Relaxed surfaces of Co21Ge2B6 (Fm-3m)

Miller indices refer to the conventional cell with roughly a = 10.4 Å. A slab's termination, or an adsorbate's site, needn't be the most stable one. Unless it was free, the lattice is the bulk crystal's, which may come from another functional.

A (100) slab (24 B, 84 Co and 8 Ge atoms, net moment 116.3 μB), relaxed in r2SCAN with the first 59 atoms held:
116
Lattice="7.3425 0 0 0 14.685 0 0 0 24.4038" pbc="T T F"
Ge 3.671 7.342 6.213
Ge 3.671 0 6.311
Ge 0 3.436 6.264
Ge 0 11.249 6.264
B 0 0 6.362
B 3.671 3.699 6.629
B 3.671 10.986 6.629
Co 1.341 1.312 6.811
Co 6.002 1.312 6.811
Co 1.341 13.373 6.811
Co 6.002 13.373 6.811
Co 1.254 6.087 6.891
Co 6.089 6.087 6.891
Co 1.254 8.598 6.891
Co 6.089 8.598 6.891
Co 1.936 3.685 7.434
Co 5.406 3.685 7.434
Co 3.671 5.427 7.44
Co 3.671 9.258 7.44
Co 1.936 11 7.434
Co 5.406 11 7.434
Co 3.671 1.971 7.456
Co 3.671 12.714 7.456
Co 0 0 8.496
Co 0 7.342 8.547
Co 2.484 0 8.643
Co 4.859 0 8.643
B 2.021 2.024 8.642
B 5.321 2.024 8.642
Co 0 4.884 8.606
Co 2.468 7.342 8.618
Co 4.874 7.342 8.618
Co 0 9.801 8.606
B 2.021 12.661 8.642
B 5.321 12.661 8.642
Co 0 2.499 8.656
B 2.065 5.276 8.669
B 5.277 5.276 8.669
B 2.065 9.409 8.669
B 5.277 9.409 8.669
Co 0 12.186 8.656
Co 3.671 1.912 9.899
Co 1.912 3.671 9.899
Co 5.43 3.671 9.899
Co 3.671 5.43 9.899
Co 3.671 9.254 9.899
Co 1.912 11.014 9.899
Co 5.43 11.014 9.899
Co 3.671 12.773 9.899
Co 1.247 1.247 10.418
Co 6.096 1.247 10.418
Co 1.247 6.096 10.418
Co 6.096 6.096 10.418
Co 1.247 8.589 10.418
Co 6.096 8.589 10.418
Co 1.247 13.438 10.418
Co 6.096 13.438 10.418
B 3.671 3.671 10.952
B 3.671 11.014 10.952
Ge 3.671 0 11.227
Ge 0 3.662 11.236
Ge 3.671 7.342 11.241
Ge 0 11.023 11.236
B 0 0 11.558
B 0 7.342 11.564
Co 2.44 2.436 12.093
Co 4.903 2.436 12.093
Co 2.436 4.901 12.095
Co 4.906 4.901 12.095
Co 2.436 9.784 12.095
Co 4.906 9.784 12.095
Co 2.44 12.249 12.093
Co 4.903 12.249 12.093
Co 1.769 0 12.623
Co 5.574 0 12.623
Co 0 1.764 12.626
Co 0 5.576 12.615
Co 1.761 7.342 12.621
Co 5.581 7.342 12.621
Co 0 9.109 12.615
Co 0 12.921 12.626
B 1.613 1.629 13.831
B 5.73 1.629 13.831
B 1.613 5.737 13.823
B 5.729 5.737 13.823
B 1.613 8.948 13.823
B 5.729 8.948 13.823
B 1.613 13.056 13.831
B 5.73 13.056 13.831
Co 3.671 1.187 13.909
Co 1.186 3.687 13.913
Co 3.671 3.672 13.918
Co 6.156 3.687 13.913
Co 3.671 6.156 13.911
Co 3.671 8.529 13.911
Co 1.186 10.998 13.913
Co 3.671 11.013 13.918
Co 6.156 10.998 13.913
Co 3.671 13.498 13.909
Co 1.777 0 15.11
Co 5.565 0 15.11
Co 0 1.773 15.122
Co 0 5.596 15.133
Co 1.799 7.342 15.136
Co 5.543 7.342 15.136
Co 0 9.088 15.133
Co 0 12.912 15.122
Co 2.442 2.439 15.559
Co 4.9 2.439 15.559
Co 2.429 4.913 15.558
Co 4.913 4.913 15.558
Co 2.429 9.772 15.558
Co 4.913 9.772 15.558
Co 2.442 12.246 15.559
Co 4.9 12.246 15.559
B 0 0 15.961

A (100) slab with N added as an adsorbate (24 B, 84 Co, 8 Ge and 1 N atoms, net moment 115.5 μB), relaxed in r2SCAN with the first 59 atoms held:
117
Lattice="7.3425 0 0 0 14.685 0 0 0 24.4038" pbc="T T F"
Ge 3.671 7.342 6.213
Ge 3.671 0 6.311
Ge 0 3.436 6.264
Ge 0 11.249 6.264
B 0 0 6.362
B 3.671 3.699 6.629
B 3.671 10.986 6.629
Co 1.341 1.312 6.811
Co 6.002 1.312 6.811
Co 1.341 13.373 6.811
Co 6.002 13.373 6.811
Co 1.254 6.087 6.891
Co 6.089 6.087 6.891
Co 1.254 8.598 6.891
Co 6.089 8.598 6.891
Co 1.936 3.685 7.434
Co 5.406 3.685 7.434
Co 3.671 5.427 7.44
Co 3.671 9.258 7.44
Co 1.936 11 7.434
Co 5.406 11 7.434
Co 3.671 1.971 7.456
Co 3.671 12.714 7.456
Co 0 0 8.496
Co 0 7.342 8.547
Co 2.484 0 8.643
Co 4.859 0 8.643
B 2.021 2.024 8.642
B 5.321 2.024 8.642
Co 0 4.884 8.606
Co 2.468 7.342 8.618
Co 4.874 7.342 8.618
Co 0 9.801 8.606
B 2.021 12.661 8.642
B 5.321 12.661 8.642
Co 0 2.499 8.656
B 2.065 5.276 8.669
B 5.277 5.276 8.669
B 2.065 9.409 8.669
B 5.277 9.409 8.669
Co 0 12.186 8.656
Co 3.671 1.912 9.899
Co 1.912 3.671 9.899
Co 5.43 3.671 9.899
Co 3.671 5.43 9.899
Co 3.671 9.254 9.899
Co 1.912 11.014 9.899
Co 5.43 11.014 9.899
Co 3.671 12.773 9.899
Co 1.247 1.247 10.418
Co 6.096 1.247 10.418
Co 1.247 6.096 10.418
Co 6.096 6.096 10.418
Co 1.247 8.589 10.418
Co 6.096 8.589 10.418
Co 1.247 13.438 10.418
Co 6.096 13.438 10.418
B 3.671 3.671 10.952
B 3.671 11.014 10.952
Ge 0 3.655 11.24
Ge 3.671 7.346 11.247
Ge 0 11.029 11.245
Ge 3.671 14.68 11.236
B 0 -0.001 11.558
B 0 7.345 11.562
Co 2.439 2.433 12.09
Co 4.904 2.433 12.09
Co 2.436 4.902 12.093
Co 4.906 4.902 12.093
Co 2.432 9.778 12.097
Co 4.91 9.778 12.097
Co 2.434 12.251 12.09
Co 4.909 12.251 12.091
Co 1.765 -0.001 12.625
Co 5.577 -0.001 12.625
Co 0 1.76 12.628
Co 0 5.574 12.613
Co 1.76 7.343 12.622
Co 5.583 7.343 12.622
Co 0 9.106 12.614
Co 0 12.925 12.637
B 1.614 1.624 13.833
B 5.729 1.624 13.833
B 1.615 5.732 13.818
B 5.727 5.732 13.818
B 1.612 8.95 13.833
B 5.731 8.95 13.833
B 1.617 13.063 13.844
B 5.725 13.063 13.845
Co 3.671 1.198 13.903
Co 1.19 3.686 13.907
Co 3.671 3.667 13.917
Co 6.153 3.686 13.907
Co 3.671 6.145 13.908
Co 3.671 8.523 13.937
Co 1.189 10.998 13.918
Co 3.671 11.006 13.881
Co 6.153 10.998 13.919
Co 3.671 13.5 13.897
Co 1.764 0.013 15.126
Co 5.578 0.013 15.126
Co 0 1.793 15.12
Co 0 5.576 15.129
Co 1.785 7.324 15.134
Co 5.557 7.324 15.134
Co 0 9.07 15.136
Co 0 12.938 15.151
Co 2.442 2.44 15.559
Co 4.9 2.44 15.559
Co 2.429 4.906 15.555
Co 4.913 4.906 15.555
Co 2.363 9.714 15.579
Co 4.979 9.713 15.579
Co 2.377 12.317 15.573
Co 4.965 12.317 15.573
B 0 0.037 15.98
N 3.671 11.02 16.038

A (100) slab with N added as an adsorbate (24 B, 84 Co, 8 Ge and 1 N atoms, net moment 114.9 μB), relaxed in r2SCAN with the first 59 atoms held:
117
Lattice="7.3425 0 0 0 14.685 0 0 0 24.4038" pbc="T T F"
B 0 0 5.961
Co 2.444 2.441 6.362
Co 4.899 2.441 6.362
Co 2.431 4.91 6.359
Co 4.911 4.91 6.359
Co 2.431 9.775 6.359
Co 4.911 9.775 6.359
Co 2.444 12.244 6.362
Co 4.899 12.244 6.362
Co 1.778 0 6.807
Co 5.565 0 6.807
Co 0 1.773 6.796
Co 0 5.595 6.779
Co 1.8 7.342 6.779
Co 5.543 7.342 6.779
Co 0 9.09 6.779
Co 0 12.912 6.796
Co 3.671 1.187 8.013
Co 1.187 3.688 8.007
Co 3.671 3.674 8.01
Co 6.156 3.688 8.007
Co 3.671 6.155 8.006
Co 3.671 8.53 8.006
Co 1.187 10.997 8.007
Co 3.671 11.011 8.01
Co 6.156 10.997 8.007
Co 3.671 13.498 8.013
B 1.609 1.626 8.083
B 5.734 1.626 8.083
B 1.611 5.739 8.088
B 5.731 5.739 8.088
B 1.611 8.946 8.088
B 5.731 8.946 8.088
B 1.609 13.059 8.083
B 5.734 13.059 8.083
Co 1.759 0 9.301
Co 5.583 0 9.301
Co 0 1.759 9.301
Co 0 5.583 9.301
Co 1.759 7.342 9.301
Co 5.583 7.342 9.301
Co 0 9.102 9.301
Co 0 12.926 9.301
Co 2.425 2.425 9.82
Co 4.918 2.425 9.82
Co 2.425 4.918 9.82
Co 4.918 4.918 9.82
Co 2.425 9.767 9.82
Co 4.918 9.767 9.82
Co 2.425 12.26 9.82
Co 4.918 12.26 9.82
B 0 0 10.354
B 0 7.342 10.354
Ge 3.671 0 10.653
Ge 0 3.671 10.653
Ge 3.671 7.342 10.653
Ge 0 11.014 10.653
B 3.671 3.671 10.952
B 3.671 11.014 10.952
Co 1.237 1.235 11.499
Co 6.106 1.235 11.499
Co 1.233 6.103 11.504
Co 6.11 6.103 11.504
Co 1.233 8.582 11.504
Co 6.11 8.582 11.504
Co 1.237 13.45 11.499
Co 6.106 13.45 11.499
Co 3.671 1.913 11.994
Co 1.914 3.671 12
Co 5.429 3.671 12
Co 3.671 5.428 11.998
Co 3.671 9.257 11.998
Co 1.914 11.014 12
Co 5.429 11.014 12
Co 3.671 12.772 11.994
Co 2.486 0 13.264
Co 4.857 0 13.263
B 2.025 2.028 13.259
B 5.318 2.028 13.26
Co 0 2.482 13.261
Co 0 4.842 13.272
B 2.028 5.313 13.253
B 5.314 5.314 13.253
Co 2.489 7.342 13.255
Co 4.85 7.342 13.255
B 2.029 9.372 13.253
B 5.314 9.371 13.253
Co 0 9.843 13.272
Co 0 12.203 13.261
B 2.025 12.657 13.259
B 5.318 12.657 13.26
Co 0 0 13.424
Co -0.001 7.343 13.406
Co 3.671 1.953 14.443
Co 3.671 12.732 14.443
Co 1.938 3.686 14.469
Co 5.405 3.686 14.469
Co 3.671 5.394 14.455
Co 3.671 9.291 14.455
Co 1.938 10.999 14.469
Co 5.404 10.999 14.469
Co 1.342 1.319 15.094
Co 6 1.319 15.094
Co 1.324 6.05 15.062
Co 6.017 6.05 15.062
Co 1.324 8.635 15.062
Co 6.017 8.635 15.062
Co 1.342 13.366 15.094
Co 6.001 13.366 15.094
B 3.671 3.664 15.273
B 3.671 11.021 15.273
N 7.342 7.343 15.403
B 0 0 15.546
Ge 3.673 0 15.601
Ge 0 3.433 15.625
Ge 3.666 7.343 15.614
Ge 0 11.252 15.625

A (100) slab (24 B, 84 Co and 8 Ge atoms, net moment 115.4 μB), relaxed in r2SCAN with the first 59 atoms held:
116
Lattice="7.3425 0 0 0 14.685 0 0 0 24.4038" pbc="T T F"
B 0 0 5.961
Co 2.444 2.441 6.362
Co 4.899 2.441 6.362
Co 2.431 4.91 6.359
Co 4.911 4.91 6.359
Co 2.431 9.775 6.359
Co 4.911 9.775 6.359
Co 2.444 12.244 6.362
Co 4.899 12.244 6.362
Co 1.778 0 6.807
Co 5.565 0 6.807
Co 0 1.773 6.796
Co 0 5.595 6.779
Co 1.8 7.342 6.779
Co 5.543 7.342 6.779
Co 0 9.09 6.779
Co 0 12.912 6.796
Co 3.671 1.187 8.013
Co 1.187 3.688 8.007
Co 3.671 3.674 8.01
Co 6.156 3.688 8.007
Co 3.671 6.155 8.006
Co 3.671 8.53 8.006
Co 1.187 10.997 8.007
Co 3.671 11.011 8.01
Co 6.156 10.997 8.007
Co 3.671 13.498 8.013
B 1.609 1.626 8.083
B 5.734 1.626 8.083
B 1.611 5.739 8.088
B 5.731 5.739 8.088
B 1.611 8.946 8.088
B 5.731 8.946 8.088
B 1.609 13.059 8.083
B 5.734 13.059 8.083
Co 1.759 0 9.301
Co 5.583 0 9.301
Co 0 1.759 9.301
Co 0 5.583 9.301
Co 1.759 7.342 9.301
Co 5.583 7.342 9.301
Co 0 9.102 9.301
Co 0 12.926 9.301
Co 2.425 2.425 9.82
Co 4.918 2.425 9.82
Co 2.425 4.918 9.82
Co 4.918 4.918 9.82
Co 2.425 9.767 9.82
Co 4.918 9.767 9.82
Co 2.425 12.26 9.82
Co 4.918 12.26 9.82
B 0 0 10.354
B 0 7.342 10.354
Ge 3.671 0 10.653
Ge 0 3.671 10.653
Ge 3.671 7.342 10.653
Ge 0 11.014 10.653
B 3.671 3.671 10.952
B 3.671 11.014 10.952
Co 1.235 1.233 11.502
Co 6.108 1.233 11.502
Co 1.226 6.11 11.518
Co 6.117 6.11 11.518
Co 1.226 8.575 11.518
Co 6.117 8.575 11.518
Co 1.235 13.452 11.502
Co 6.108 13.452 11.502
Co 3.671 1.913 11.999
Co 1.911 3.666 12
Co 5.432 3.666 12
Co 3.671 5.434 11.995
Co 3.671 9.251 11.995
Co 1.911 11.019 12
Co 5.432 11.019 12
Co 3.671 12.772 11.998
B 2.067 5.272 13.238
B 5.276 5.272 13.238
B 2.067 9.413 13.237
B 5.276 9.413 13.238
Co 2.484 0 13.27
Co 4.859 0 13.27
B 2.023 2.022 13.263
B 5.32 2.022 13.263
Co 0 2.498 13.256
Co 0 4.883 13.314
Co 2.47 7.342 13.298
Co 4.873 7.342 13.299
Co 0 9.802 13.314
Co 0 12.187 13.256
B 2.023 12.663 13.263
B 5.32 12.663 13.263
Co 0 0 13.426
Co 0 7.343 13.392
Co 3.671 1.968 14.448
Co 3.671 12.717 14.448
Co 1.94 3.68 14.468
Co 5.403 3.68 14.468
Co 3.671 5.421 14.464
Co 3.671 9.264 14.464
Co 1.94 11.005 14.468
Co 5.403 11.005 14.468
Co 1.259 6.082 15.029
Co 6.083 6.081 15.029
Co 1.259 8.603 15.029
Co 6.083 8.604 15.028
Co 1.339 1.313 15.101
Co 6.003 1.313 15.101
Co 1.339 13.372 15.101
Co 6.004 13.372 15.101
B 3.672 3.695 15.278
B 3.671 10.99 15.278
B 0 0 15.563
Ge 3.672 0 15.598
Ge 0 3.457 15.64
Ge 0 11.227 15.64
Ge 3.67 7.343 15.689

A (100) slab with O added as an adsorbate (24 B, 84 Co, 8 Ge and 1 O atoms, net moment 115.7 μB), relaxed in r2SCAN with the first 59 atoms held:
117
Lattice="7.3425 0 0 0 14.685 0 0 0 24.4038" pbc="T T F"
Ge 3.671 7.342 6.213
Ge 3.671 0 6.311
Ge 0 3.436 6.264
Ge 0 11.249 6.264
B 0 0 6.362
B 3.671 3.699 6.629
B 3.671 10.986 6.629
Co 1.341 1.312 6.811
Co 6.002 1.312 6.811
Co 1.341 13.373 6.811
Co 6.002 13.373 6.811
Co 1.254 6.087 6.891
Co 6.089 6.087 6.891
Co 1.254 8.598 6.891
Co 6.089 8.598 6.891
Co 1.936 3.685 7.434
Co 5.406 3.685 7.434
Co 3.671 5.427 7.44
Co 3.671 9.258 7.44
Co 1.936 11 7.434
Co 5.406 11 7.434
Co 3.671 1.971 7.456
Co 3.671 12.714 7.456
Co 0 0 8.496
Co 0 7.342 8.547
Co 2.484 0 8.643
Co 4.859 0 8.643
B 2.021 2.024 8.642
B 5.321 2.024 8.642
Co 0 4.884 8.606
Co 2.468 7.342 8.618
Co 4.874 7.342 8.618
Co 0 9.801 8.606
B 2.021 12.661 8.642
B 5.321 12.661 8.642
Co 0 2.499 8.656
B 2.065 5.276 8.669
B 5.277 5.276 8.669
B 2.065 9.409 8.669
B 5.277 9.409 8.669
Co 0 12.186 8.656
Co 3.671 1.912 9.899
Co 1.912 3.671 9.899
Co 5.43 3.671 9.899
Co 3.671 5.43 9.899
Co 3.671 9.254 9.899
Co 1.912 11.014 9.899
Co 5.43 11.014 9.899
Co 3.671 12.773 9.899
Co 1.247 1.247 10.418
Co 6.096 1.247 10.418
Co 1.247 6.096 10.418
Co 6.096 6.096 10.418
Co 1.247 8.589 10.418
Co 6.096 8.589 10.418
Co 1.247 13.438 10.418
Co 6.096 13.438 10.418
B 3.671 3.671 10.952
B 3.671 11.014 10.952
Ge 3.671 0.001 11.232
Ge 0 3.659 11.245
Ge 3.671 7.341 11.245
Ge 0 11.029 11.235
B 0 0.001 11.558
B 0 7.341 11.565
Co 2.428 2.423 12.082
Co 4.914 2.423 12.082
Co 2.424 4.915 12.084
Co 4.918 4.915 12.084
Co 2.436 9.784 12.096
Co 4.906 9.784 12.096
Co 2.439 12.25 12.093
Co 4.903 12.25 12.093
Co 1.768 0 12.625
Co 5.575 0 12.625
Co 0 1.758 12.635
Co 0 5.58 12.618
Co 1.759 7.342 12.625
Co 5.583 7.342 12.625
Co 0 9.115 12.614
Co 0 12.921 12.626
B 1.613 1.627 13.847
B 5.73 1.627 13.847
Co 3.671 3.674 13.782
B 1.616 5.73 13.844
B 5.727 5.731 13.843
B 1.612 8.947 13.826
B 5.73 8.947 13.826
B 1.612 13.062 13.836
B 5.731 13.062 13.836
Co 3.671 1.183 13.908
Co 1.187 3.686 13.909
Co 6.155 3.686 13.909
Co 3.671 6.16 13.921
Co 3.671 8.535 13.913
Co 1.186 10.999 13.911
Co 3.671 11.015 13.917
Co 6.156 10.999 13.911
Co 3.671 13.491 13.907
Co 1.77 0.001 15.119
Co 5.572 0.001 15.12
Co 0 1.763 15.145
Co 0 5.58 15.136
Co 1.8 7.348 15.14
Co 5.542 7.347 15.14
Co 0 9.103 15.136
Co 0 12.909 15.123
Co 2.428 2.428 15.559
Co 4.915 2.428 15.558
Co 2.417 4.92 15.566
Co 4.925 4.92 15.566
Co 2.428 9.776 15.558
Co 4.914 9.776 15.558
Co 2.439 12.248 15.56
Co 4.904 12.248 15.56
B 0 14.666 15.972
O 3.671 3.674 16.466

A (100) slab with O added as an adsorbate (24 B, 84 Co, 8 Ge and 1 O atoms, net moment 115.8 μB), relaxed in r2SCAN with the first 59 atoms held:
117
Lattice="7.3425 0 0 0 14.685 0 0 0 24.4038" pbc="T T F"
Ge 3.671 7.342 6.213
Ge 3.671 0 6.311
Ge 0 3.436 6.264
Ge 0 11.249 6.264
B 0 0 6.362
B 3.671 3.699 6.629
B 3.671 10.986 6.629
Co 1.341 1.312 6.811
Co 6.002 1.312 6.811
Co 1.341 13.373 6.811
Co 6.002 13.373 6.811
Co 1.254 6.087 6.891
Co 6.089 6.087 6.891
Co 1.254 8.598 6.891
Co 6.089 8.598 6.891
Co 1.936 3.685 7.434
Co 5.406 3.685 7.434
Co 3.671 5.427 7.44
Co 3.671 9.258 7.44
Co 1.936 11 7.434
Co 5.406 11 7.434
Co 3.671 1.971 7.456
Co 3.671 12.714 7.456
Co 0 0 8.496
Co 0 7.342 8.547
Co 2.484 0 8.643
Co 4.859 0 8.643
B 2.021 2.024 8.642
B 5.321 2.024 8.642
Co 0 4.884 8.606
Co 2.468 7.342 8.618
Co 4.874 7.342 8.618
Co 0 9.801 8.606
B 2.021 12.661 8.642
B 5.321 12.661 8.642
Co 0 2.499 8.656
B 2.065 5.276 8.669
B 5.277 5.276 8.669
B 2.065 9.409 8.669
B 5.277 9.409 8.669
Co 0 12.186 8.656
Co 3.671 1.912 9.899
Co 1.912 3.671 9.899
Co 5.43 3.671 9.899
Co 3.671 5.43 9.899
Co 3.671 9.254 9.899
Co 1.912 11.014 9.899
Co 5.43 11.014 9.899
Co 3.671 12.773 9.899
Co 1.247 1.247 10.418
Co 6.096 1.247 10.418
Co 1.247 6.096 10.418
Co 6.096 6.096 10.418
Co 1.247 8.589 10.418
Co 6.096 8.589 10.418
Co 1.247 13.438 10.418
Co 6.096 13.438 10.418
B 3.671 3.671 10.952
B 3.671 11.014 10.952
Ge 3.661 0 11.234
Ge 7.342 3.656 11.237
Ge 3.671 7.342 11.239
Ge 0.001 11.04 11.242
B 0 7.343 11.561
B 0.001 14.683 11.562
Co 2.43 2.437 12.097
Co 4.893 2.438 12.088
Co 2.431 4.897 12.095
Co 4.902 4.904 12.093
Co 2.44 9.784 12.092
Co 4.91 9.786 12.092
Co 4.908 12.25 12.095
Co 2.445 12.254 12.087
Co 1.762 0 12.644
Co 5.571 0.004 12.624
Co 7.334 1.759 12.629
Co -0.001 5.573 12.614
Co 1.759 7.341 12.619
Co 5.583 7.345 12.619
Co 0 9.115 12.612
Co 0.003 12.934 12.648
B 1.594 1.61 13.839
B 5.706 1.638 13.817
B 1.614 5.73 13.821
B 5.73 5.741 13.821
B 1.611 8.949 13.818
B 5.729 8.955 13.823
B 1.631 13.051 13.812
B 5.74 13.078 13.836
Co 3.654 1.195 13.917
Co 1.172 3.677 13.924
Co 3.661 3.676 13.916
Co 6.145 3.69 13.908
Co 3.672 6.157 13.909
Co 3.672 8.528 13.907
Co 1.192 10.998 13.913
Co 3.681 11.008 13.905
Co 6.159 11.009 13.925
Co 3.681 13.501 13.918
Co 5.566 0.019 15.111
Co 7.317 1.778 15.118
Co 0 5.595 15.132
Co 1.796 7.34 15.129
Co 5.545 7.345 15.134
Co 0 9.088 15.131
Co 0.01 12.861 15.155
Co 1.822 14.682 15.157
Co 2.43 9.752 15.55
Co 2.456 12.222 15.537
Co 4.88 2.449 15.565
Co 2.415 2.458 15.557
Co 2.43 4.925 15.559
Co 4.918 4.921 15.554
Co 4.919 9.766 15.558
Co 4.904 12.257 15.555
B 7.245 0.094 16.251
O 0.737 13.949 16.821

A (100) slab with O added as an adsorbate (24 B, 84 Co, 8 Ge and 1 O atoms, net moment 115.1 μB), relaxed in r2SCAN with the first 59 atoms held:
117
Lattice="7.3425 0 0 0 14.685 0 0 0 24.4038" pbc="T T F"
B 0 0 5.961
Co 2.444 2.441 6.362
Co 4.899 2.441 6.362
Co 2.431 4.91 6.359
Co 4.911 4.91 6.359
Co 2.431 9.775 6.359
Co 4.911 9.775 6.359
Co 2.444 12.244 6.362
Co 4.899 12.244 6.362
Co 1.778 0 6.807
Co 5.565 0 6.807
Co 0 1.773 6.796
Co 0 5.595 6.779
Co 1.8 7.342 6.779
Co 5.543 7.342 6.779
Co 0 9.09 6.779
Co 0 12.912 6.796
Co 3.671 1.187 8.013
Co 1.187 3.688 8.007
Co 3.671 3.674 8.01
Co 6.156 3.688 8.007
Co 3.671 6.155 8.006
Co 3.671 8.53 8.006
Co 1.187 10.997 8.007
Co 3.671 11.011 8.01
Co 6.156 10.997 8.007
Co 3.671 13.498 8.013
B 1.609 1.626 8.083
B 5.734 1.626 8.083
B 1.611 5.739 8.088
B 5.731 5.739 8.088
B 1.611 8.946 8.088
B 5.731 8.946 8.088
B 1.609 13.059 8.083
B 5.734 13.059 8.083
Co 1.759 0 9.301
Co 5.583 0 9.301
Co 0 1.759 9.301
Co 0 5.583 9.301
Co 1.759 7.342 9.301
Co 5.583 7.342 9.301
Co 0 9.102 9.301
Co 0 12.926 9.301
Co 2.425 2.425 9.82
Co 4.918 2.425 9.82
Co 2.425 4.918 9.82
Co 4.918 4.918 9.82
Co 2.425 9.767 9.82
Co 4.918 9.767 9.82
Co 2.425 12.26 9.82
Co 4.918 12.26 9.82
B 0 0 10.354
B 0 7.342 10.354
Ge 3.671 0 10.653
Ge 0 3.671 10.653
Ge 3.671 7.342 10.653
Ge 0 11.014 10.653
B 3.671 3.671 10.952
B 3.671 11.014 10.952
Co 1.237 1.236 11.502
Co 6.104 1.235 11.502
Co 1.241 6.096 11.491
Co 6.102 6.096 11.491
Co 1.241 8.589 11.491
Co 6.101 8.588 11.491
Co 1.237 13.449 11.502
Co 6.104 13.45 11.502
Co 3.671 1.913 11.996
Co 1.913 3.675 12.004
Co 5.429 3.675 12.005
Co 3.671 5.431 11.999
Co 3.671 9.254 11.999
Co 1.913 11.009 12.004
Co 5.429 11.01 12.005
Co 3.671 12.772 11.997
Co 2.482 0 13.267
Co 4.854 0 13.266
B 2.029 2.042 13.268
B 5.315 2.039 13.267
Co 0.001 2.484 13.264
Co 0 4.857 13.277
B 2.029 5.319 13.265
B 5.314 5.319 13.265
Co 2.482 7.342 13.255
Co 4.86 7.342 13.255
Co 7.341 7.342 13.273
B 2.029 9.365 13.265
B 5.313 9.365 13.265
Co 0 9.827 13.277
Co 0.001 12.2 13.263
B 2.029 12.644 13.268
B 5.315 12.645 13.267
Co 7.338 -0.001 13.417
Co 3.672 1.973 14.448
Co 3.671 12.713 14.448
Co 1.933 3.707 14.478
Co 5.411 3.706 14.478
Co 3.672 5.416 14.456
Co 3.672 9.269 14.456
Co 1.933 10.977 14.478
Co 5.411 10.978 14.478
Co 1.342 1.319 15.093
Co 5.999 1.318 15.093
Co 1.254 6.12 15.06
Co 6.089 6.12 15.06
Co 1.253 8.564 15.06
Co 6.089 8.565 15.06
Co 1.342 13.365 15.093
Co 5.999 13.366 15.093
B 3.673 3.687 15.274
B 3.672 10.998 15.274
B 0.001 0 15.534
Ge 3.663 0 15.588
Ge 0.001 3.37 15.636
Ge 3.67 7.342 15.637
Ge 0 11.315 15.636
O 0 7.343 15.974
